Relaxed surfaces of AuAlSb2Li2 (I-42d)

Miller indices refer to the conventional cell with roughly a = 6.4 Å, c = 12.7 Å. A slab's termination, or an adsorbate's site, needn't be the most stable one. Unless it was free, the lattice is the bulk crystal's, which may come from another functional.

A (110) slab (6 Al, 6 Au, 12 Li and 12 Sb atoms), relaxed in r2SCAN with the first 12 atoms held:
36
Lattice="7.7961 0 0 -2.477 7.3921 0 0 0 25.8399" pbc="T T F"
Sb 3.892 2.701 11.693
Al 3.898 0 11.782
Li 1.156 1.973 11.782
Au -1.238 3.696 11.782
Li 4.163 5.419 11.782
Sb -1.141 6.54 11.87
Sb 2.757 6.54 13.97
Al 0 0 14.058
Li 5.054 1.973 14.058
Sb -0.006 2.701 14.146
Au 2.66 3.696 14.058
Li 0.265 5.419 14.058
Sb -1.134 6.653 6.822
Li 1.496 1.966 7.122
Sb 4.001 3.005 7.172
Li 6.437 0.385 7.319
Au 3.659 0.357 7.801
Al 6.043 4.422 8.025
Sb 0.027 2.865 9.317
Al 2.633 3.666 9.427
Li 0.153 5.739 9.395
Au 5.474 6.707 9.351
Li 5.285 1.832 9.536
Sb 2.745 6.375 9.606
Sb -1.153 6.375 16.234
Li 1.387 1.832 16.304
Al 6.531 3.666 16.413
Li 4.051 5.739 16.445
Sb 3.925 2.865 16.523
Au 1.576 6.707 16.489
Al 2.145 4.422 17.815
Au 7.557 0.357 18.039
Li 2.539 0.385 18.521
Li 5.395 1.966 18.717
Sb 0.103 3.005 18.668
Sb 2.764 6.653 19.018

A (211) slab (8 Al, 8 Au, 16 Li and 16 Sb atoms), relaxed in r2SCAN with the first 19 atoms held:
48
Lattice="7.7961 0 0 -0.1826 11.9868 0 0 0 25.0527" pbc="T T F"
Sb 5.051 11.012 10.353
Li 2.742 0.095 10.698
Au 6.375 5.973 10.65
Sb 3.71 6.861 11.11
Li 0.974 7.567 11.305
Au 5.137 1.689 11.352
Sb 2.471 2.644 11.649
Li 7.531 3.283 12.007
Al 3.715 9.392 12.054
Sb 1.153 10.214 12.297
Al 2.477 5.108 12.756
Li 6.457 11.217 12.804
Sb -0.085 5.863 13.162
Au 1.238 0.824 13.458
Li 5.219 6.933 13.506
Sb 6.369 1.712 13.918
Li 3.633 2.418 14.113
Au 7.614 8.527 14.16
Sb 4.948 9.482 14.457
Sb 2.565 4.231 7.469
Li 0.036 5.226 7.841
Al 4.427 2.441 7.906
Sb 1.018 11.918 8.115
Au 3.885 0.113 8.259
Li 6.458 0.682 8.328
Li 4.869 6.413 8.457
Sb 7.474 7.798 8.742
Li 2.492 9.363 8.944
Au 2.086 6.529 8.96
Al 1.261 2.483 9.166
Sb 6.455 3.398 9.43
Al 7.61 10.223 9.905
Li 3.908 4.325 10.082
Li 2.188 10.136 14.807
Al 6.483 4.241 15.012
Sb 3.837 5.066 15.17
Al 4.994 11.917 15.632
Au 3.308 7.688 15.651
Li 1.118 5.976 15.776
Sb 2.602 0.763 16.03
Li 7.741 1.71 16.401
Au 2.023 3.424 16.415
Sb 1.013 8.497 16.789
Li 6.032 9.044 17.044
Al 0.641 11.048 17.086
Li 5.021 2.593 17.4
Sb 7.492 4.274 17.461
Sb 6.131 11.836 18.021

A (102) slab (10 Al, 10 Au, 20 Li and 20 Sb atoms), relaxed in r2SCAN with the first 12 atoms held:
60
Lattice="6.4396 0 0 0 18.057 0 0 0 23.6122" pbc="T T F"
Sb 1.61 4.485 11.719
Li 0 11.017 11.654
Li 0 15.532 11.654
Au 3.22 2.139 11.806
Al 3.22 6.653 11.806
Sb 1.735 8.91 11.806
Al 3.22 11.167 11.806
Au 3.22 15.682 11.806
Sb 1.485 17.939 11.806
Sb 1.61 13.336 11.893
Li 0 2.289 11.959
Li 0 6.803 11.959
Sb 1.512 9.09 6.821
Sb 1.651 13.532 6.96
Li 0 2.254 7.115
Sb 1.541 4.504 7.129
Li 6.236 15.527 7.115
Sb 1.477 17.929 7.267
Li 0.174 6.782 7.363
Li 4.765 9.14 7.388
Au 2.887 6.877 7.754
Au 2.75 2.208 7.937
Al 2.752 15.742 7.914
Al 2.032 11.229 8.302
Li 3.252 4.512 9.291
Al 0.092 4.491 9.406
Li 3.018 8.793 9.443
Au 0.346 9.194 9.384
Au 0.419 13.007 9.407
Sb 4.571 11.19 9.472
Sb 4.852 15.806 9.479
Al 6.422 18.036 9.533
Sb 4.949 2.253 9.581
Sb 4.95 6.747 9.599
Li 3.232 13.57 9.643
Li 3.204 0.081 9.657
Li 3.232 4.25 13.969
Sb 4.95 11.074 14.013
Sb 4.949 15.568 14.031
Li 3.204 17.739 13.956
Sb 4.852 2.015 14.134
Sb 4.571 6.631 14.141
Al 6.422 17.841 14.079
Au 0.419 4.813 14.206
Au 0.346 8.627 14.229
Li 3.018 9.028 14.169
Al 0.092 13.329 14.206
Li 3.252 13.309 14.321
Al 2.032 6.592 15.31
Al 2.752 2.078 15.698
Au 2.75 15.613 15.676
Au 2.887 10.944 15.859
Li 4.765 8.68 16.225
Li 0.174 11.038 16.25
Sb 1.477 17.949 16.345
Li 6.236 2.293 16.497
Sb 1.541 13.316 16.484
Li 0 15.566 16.497
Sb 1.651 4.289 16.652
Sb 1.512 8.73 16.791

A (112) slab (6 Al, 6 Au, 12 Li and 12 Sb atoms), relaxed in r2SCAN with the first 12 atoms held:
36
Lattice="7.7961 0 0 0 9.107 0 0 0 23.6451" pbc="T T F"
Li 7.531 4.553 10.836
Li 3.633 6.83 10.836
Li 0.082 0 11.086
Li 3.98 2.277 11.086
Sb 1.244 2.365 11.814
Sb 5.142 9.019 11.814
Sb 5.039 4.642 11.957
Sb 1.141 6.742 11.957
Au 2.477 0 12.809
Au 6.375 2.277 12.809
Al 2.477 4.553 12.809
Al 6.375 6.83 12.809
Li 6.256 2.456 7.211
Li 2.358 8.928 7.211
Sb 0.057 4.544 7.996
Sb 3.955 6.84 7.996
Sb 7.576 0.089 8.206
Sb 3.678 2.188 8.206
Au 5.273 4.412 9.001
Au 1.375 6.971 9.001
Al 1.069 2.282 9.058
Li 2.62 4.659 9.146
Li 6.518 6.725 9.146
Al 4.967 9.102 9.058
Li 4.845 0.06 14.475
Li 0.947 2.217 14.475
Li 5.091 4.555 14.696
Li 1.193 6.829 14.696
Sb 2.445 4.493 15.632
Sb 6.343 6.891 15.632
Au 7.582 4.505 15.841
Au 3.684 6.879 15.841
Sb 2.307 0.076 15.861
Sb 6.205 2.201 15.861
Al 7.531 0.006 16.355
Al 3.633 2.27 16.355
